Relaxed structures: Cmcm AgCuS(010) on F-43m GaAs(100)

2 cells of AgCuS(010) on 4 of GaAs(100), with [100] along [01-1]; the film is strained by +1.6% and −1.5% in the plane and −0.3% along its normal. The learned potential PET-MAD placed the film on the substrate, for up to three pairs of terminations. DFT then relaxed up to 6 Å on each side of the interface, with the rest of the substrate held and the rest of the film rigid, and the same atoms of each slab alone.

The interface (28 Ag, 32 As, 28 Cu, 32 Ga and 28 S atoms), relaxed in r2SCAN+rVV10:
148
Lattice="0 7.9899 0 -7.9899 0 0 0 0 60.48" pbc="T T F"
As -3.993 1.977 7.134
As -7.988 5.972 7.134
Ga -5.493 1.994 8.92
Ga -2.501 1.994 8.926
Ga -6.496 5.989 8.926
Ga -1.498 5.989 8.92
As -5.992 3.991 10.247
As -1.999 3.994 10.246
As -5.993 7.989 10.246
As -1.997 7.986 10.247
Ga 0 0.022 11.679
Ga -3.995 4.017 11.679
Ga -0.001 3.974 11.678
Ga -3.996 7.969 11.678
As -3.995 1.998 13.094
As 0 1.998 13.094
As -3.995 5.992 13.094
As 0 5.992 13.094
Ga -5.992 1.998 14.506
Ga -1.998 1.998 14.506
Ga -5.992 5.992 14.506
Ga -1.998 5.992 14.506
As -5.992 0 15.919
As -1.998 0 15.919
As -5.992 3.995 15.919
As -1.998 3.995 15.919
Ga -3.995 0 17.331
Ga 0 0 17.331
Ga -3.995 3.995 17.331
Ga 0 3.995 17.331
As -3.995 1.998 18.744
As 0 1.998 18.744
As -3.995 5.992 18.744
As 0 5.992 18.744
Ga -5.992 1.998 20.156
Ga -1.998 1.998 20.156
Ga -5.992 5.992 20.156
Ga -1.998 5.992 20.156
As -5.992 0 21.568
As -1.998 0 21.568
As -5.992 3.995 21.568
As -1.998 3.995 21.568
Ga -3.995 0 22.981
Ga 0 0 22.981
Ga -3.995 3.995 22.981
Ga 0 3.995 22.981
As -3.996 1.998 24.35
As -7.967 1.999 24.408
As -3.998 5.995 24.413
As -0.007 5.995 24.399
Ga -5.928 2.002 25.829
Ga -2.032 2.007 25.771
Ga -6.012 6.002 25.838
Ga -1.99 6.004 25.849
As -1.975 0.043 27.223
As -1.983 3.977 27.216
As -5.985 0.002 27.257
As -5.972 4.008 27.251
Ga -7.982 0.769 28.502
Ga -7.98 3.243 28.466
Ga -3.961 0.047 28.662
Ga -3.958 3.962 28.669
As -4.374 2.009 30.103
As -3.651 5.999 30.059
S -0.105 4.174 30.597
S -0.059 7.944 30.672
Ag -5.864 6.967 31.103
Cu -1.437 6.039 31.273
Ag -2.444 0.562 31.433
Ag -2.428 3.438 31.371
Cu -0.099 2.071 31.512
Ag -5.949 4.137 31.673
Cu -3.793 5.974 32.431
Cu -4.45 1.968 32.496
S -4.446 7.926 33.324
S -4.178 3.988 33.392
S -0.582 6.01 33.625
S -0.446 2.024 33.767
Ag -6.321 6.036 34.654
Cu -0.462 4.062 34.771
Cu -0.474 7.969 34.762
Ag -6.427 1.983 35.046
Ag -2.508 1.958 35.055
Ag -2.426 6.037 35.221
Cu -4.461 0.005 35.567
Cu -4.489 4.015 35.622
S -4.506 2.007 36.526
S -4.506 6.002 36.526
S -0.511 0.009 37.095
S -0.511 4.004 37.095
Cu -0.511 2.007 38.158
Cu -0.511 6.002 38.158
Ag -6.504 0.01 38.485
Ag -2.508 0.01 38.485
Ag -6.504 4.005 38.485
Ag -2.508 4.005 38.485
Cu -4.506 2.007 38.812
Cu -4.506 6.002 38.812
S -4.506 0.01 39.875
S -4.506 4.005 39.875
S -0.511 2.007 40.444
S -0.511 6.002 40.444
Cu -0.511 0.01 41.507
Cu -0.511 4.005 41.507
Ag -6.504 2.008 41.834
Ag -2.508 2.008 41.834
Ag -6.504 6.003 41.834
Ag -2.508 6.003 41.834
Cu -4.506 0.01 42.161
Cu -4.506 4.005 42.161
S -4.506 2.007 43.224
S -4.506 6.002 43.224
S -0.511 0.009 43.793
S -0.511 4.004 43.793
Cu -0.511 2.007 44.856
Cu -0.511 6.002 44.856
Ag -6.504 0.01 45.183
Ag -2.508 0.01 45.183
Ag -6.504 4.005 45.183
Ag -2.508 4.005 45.183
Cu -4.506 2.007 45.509
Cu -4.506 6.002 45.509
S -4.506 0.01 46.572
S -4.506 4.005 46.572
S -0.511 2.007 47.141
S -0.511 6.002 47.141
Cu -0.505 0.011 48.19
Cu -0.505 4.006 48.19
Ag -6.465 2.008 48.473
Ag -2.535 2.005 48.491
Ag -6.465 6.003 48.473
Ag -2.535 6 48.491
Cu -4.5 0.006 48.874
Cu -4.5 4.001 48.874
S -4.505 2.003 49.922
S -4.505 5.998 49.922
S -0.512 0.005 50.534
S -0.512 4 50.534
Cu -0.491 2.003 51.243
Cu -0.491 5.998 51.243
Ag -6.432 0.005 51.843
Ag -2.571 0.002 51.848
Ag -6.432 4 51.843
Ag -2.571 3.997 51.848
Cu -4.502 1.999 52.297
Cu -4.502 5.994 52.297
S -4.504 0.002 53.304
S -4.504 3.997 53.304

The strained slab of Cmcm AgCuS(010) alone (28 Ag, 28 Cu and 28 S atoms), relaxed in r2SCAN+rVV10:
84
Lattice="0 7.9899 0 -7.9899 0 0 0 0 36" pbc="T T F"
S -0.31 0.018 6.555
S -0.308 4.023 6.557
Cu -0.266 2.021 7.496
Cu -0.51 6.017 7.512
Ag -2.334 0.262 7.876
Ag -2.332 3.788 7.881
Ag -6.417 4.156 8.071
Ag -6.419 7.876 8.07
Cu -4.148 2.037 9.163
S -4.322 4.208 9.259
S -4.324 7.855 9.259
Cu -2.863 6.031 9.351
S -0.442 2.009 9.904
S -0.609 6.004 9.925
Cu -0.433 0.019 10.934
Cu -0.437 3.997 10.934
Ag -6.419 5.996 11.139
Ag -6.379 2.006 11.166
Ag -2.386 2.005 11.421
Cu -4.397 3.995 11.559
Cu -4.394 7.985 11.568
Ag -2.176 6.005 11.97
S -4.491 2 12.692
S -4.491 5.995 12.692
S -0.496 0.002 13.261
S -0.496 3.997 13.261
Cu -0.496 2 14.324
Cu -0.496 5.995 14.324
Ag -6.488 0.003 14.651
Ag -2.493 0.003 14.651
Ag -6.488 3.998 14.651
Ag -2.493 3.998 14.651
Cu -4.491 2.001 14.977
Cu -4.491 5.995 14.977
S -4.491 0.003 16.041
S -4.491 3.998 16.041
S -0.496 2 16.61
S -0.496 5.995 16.61
Cu -0.496 0.003 17.673
Cu -0.496 3.998 17.673
Ag -6.488 2.001 18
Ag -2.493 2.001 18
Ag -6.488 5.996 18
Ag -2.493 5.996 18
Cu -4.491 0.003 18.326
Cu -4.491 3.998 18.326
S -4.491 2 19.389
S -4.491 5.995 19.389
S -0.496 0.002 19.958
S -0.496 3.997 19.958
Cu -0.496 2 21.022
Cu -0.496 5.995 21.022
Ag -6.488 0.003 21.348
Ag -2.493 0.003 21.348
Ag -6.488 3.998 21.348
Ag -2.493 3.998 21.348
Cu -4.491 2.001 21.675
Cu -4.491 5.995 21.675
S -4.491 0.003 22.738
S -4.491 3.998 22.738
S -0.496 2 23.307
S -0.496 5.995 23.307
Cu -0.49 0.004 24.356
Cu -0.49 3.999 24.356
Ag -6.45 2.001 24.639
Ag -6.45 5.996 24.639
Ag -2.52 1.998 24.657
Ag -2.52 5.993 24.657
Cu -4.485 -0.001 25.04
Cu -4.485 3.994 25.04
S -4.49 1.996 26.088
S -4.49 5.991 26.088
S -0.496 3.993 26.7
S -0.496 7.988 26.7
Cu -0.475 1.996 27.409
Cu -0.475 5.991 27.409
Ag -6.416 3.993 28.008
Ag -2.556 3.99 28.013
Ag -6.416 7.988 28.008
Ag -2.556 7.985 28.013
Cu -4.487 1.992 28.463
Cu -4.487 5.987 28.463
S -4.489 3.99 29.47
S -4.489 7.985 29.47

The interface (28 Ag, 32 As, 28 Cu, 32 Ga and 28 S atoms), relaxed in r2SCAN+rVV10:
148
Lattice="0 7.9899 0 -7.9899 0 0 0 0 60.48" pbc="T T F"
Ga 0.001 -0.001 7.825
Ga -3.994 3.994 7.825
As -3.998 1.708 7.919
As -0.006 2.286 7.92
As -0.003 5.703 7.919
As -4.001 6.281 7.92
Ga -5.996 1.995 9.427
Ga -2.002 1.996 9.426
Ga -5.997 5.991 9.426
Ga -2.001 5.99 9.427
As -5.991 3.991 10.873
As -2 3.992 10.875
As -5.995 7.987 10.875
As -1.996 7.986 10.873
Ga -3.995 0 12.282
Ga 0 0 12.282
Ga -3.995 3.995 12.282
Ga 0 3.995 12.282
As -3.995 1.998 13.695
As 0 1.998 13.695
As -3.995 5.992 13.695
As 0 5.992 13.695
Ga -5.992 1.998 15.107
Ga -1.998 1.998 15.107
Ga -5.992 5.992 15.107
Ga -1.998 5.992 15.107
As -5.992 0 16.519
As -1.998 0 16.519
As -5.992 3.995 16.519
As -1.998 3.995 16.519
Ga -3.995 0 17.932
Ga 0 0 17.932
Ga -3.995 3.995 17.932
Ga 0 3.995 17.932
As -3.995 1.998 19.344
As 0 1.998 19.344
As -3.995 5.992 19.344
As 0 5.992 19.344
Ga -5.992 1.998 20.757
Ga -1.998 1.998 20.757
Ga -5.992 5.992 20.757
Ga -1.998 5.992 20.757
As -5.992 0 22.169
As -1.998 0 22.169
As -5.992 3.995 22.169
As -1.998 3.995 22.169
Ga -3.989 4.017 23.615
Ga -0.004 3.983 23.574
Ga -3.989 7.973 23.603
Ga -0.003 7.981 23.585
As -3.977 1.993 24.993
As -0.015 1.992 24.972
As -0.014 5.971 24.988
As -3.976 6.004 25.081
Ga -5.997 1.921 26.366
Ga -1.987 1.938 26.438
Ga -6.043 6.017 26.445
Ga -1.932 6.022 26.515
As -5.905 3.941 27.764
As -6.17 0.015 27.852
As -2.073 3.955 27.861
As -1.83 0.031 27.95
Ga -7.955 3.551 28.884
Ga -4.028 7.966 28.88
Cu -4.019 3.848 29.171
Ag -7.915 0.855 29.606
S -4.132 5.943 30.094
S -4.137 1.854 30.293
Cu -7.891 3.091 31.207
Ag -6.225 5.641 31.19
Ag -2.095 1.429 31.537
Cu -5.884 1.411 31.59
Ag -2.505 5.795 31.872
Cu -0.139 7.216 32.297
S -0.235 5.047 32.424
S -7.864 1.346 32.664
S -4.49 3.724 33.082
S -4.566 7.752 33.099
Cu -4.46 1.743 34.134
Cu -4.411 5.719 34.093
Ag -2.36 7.702 34.181
Ag -2.444 3.654 34.378
Ag -6.34 3.766 34.721
Cu -0.408 5.691 34.663
Cu -0.301 1.676 34.894
Ag -6.272 7.534 34.905
S -0.522 3.644 35.866
S -0.522 7.639 35.866
S -4.517 1.647 36.435
S -4.517 5.642 36.435
Cu -4.517 3.645 37.498
Cu -4.517 7.64 37.498
Ag -6.514 1.648 37.825
Ag -2.519 1.648 37.825
Ag -6.514 5.643 37.825
Ag -2.519 5.643 37.825
Cu -0.522 3.645 38.151
Cu -0.522 7.64 38.151
S -0.522 1.647 39.215
S -0.522 5.642 39.215
S -4.517 3.644 39.783
S -4.517 7.639 39.783
Cu -4.517 1.647 40.847
Cu -4.517 5.642 40.847
Ag -6.514 3.645 41.174
Ag -2.519 3.645 41.174
Ag -6.514 7.64 41.174
Ag -2.519 7.64 41.174
Cu -0.522 1.647 41.5
Cu -0.522 5.642 41.5
S -0.522 3.644 42.563
S -0.522 7.639 42.563
S -4.517 1.647 43.132
S -4.517 5.642 43.132
Cu -4.517 3.645 44.195
Cu -4.517 7.64 44.195
Ag -6.514 1.648 44.522
Ag -2.519 1.648 44.522
Ag -6.514 5.643 44.522
Ag -2.519 5.643 44.522
Cu -0.522 3.645 44.849
Cu -0.522 7.64 44.849
S -0.522 1.647 45.912
S -0.522 5.642 45.912
S -4.517 3.644 46.481
S -4.517 7.639 46.481
Cu -4.511 1.648 47.529
Cu -4.511 5.643 47.529
Ag -6.541 3.642 47.831
Ag -2.481 3.645 47.813
Ag -6.541 7.637 47.831
Ag -2.481 7.64 47.813
Cu -0.516 1.644 48.213
Cu -0.516 5.638 48.213
S -0.522 3.641 49.262
S -0.522 7.636 49.262
S -4.517 1.642 49.874
S -4.517 5.637 49.874
Cu -4.497 3.64 50.583
Cu -4.497 7.635 50.583
Ag -6.577 1.64 51.187
Ag -2.447 1.643 51.182
Ag -6.577 5.635 51.187
Ag -2.447 5.638 51.182
Cu -0.518 3.637 51.636
Cu -0.518 7.632 51.636
S -0.52 1.639 52.643
S -0.52 5.634 52.643
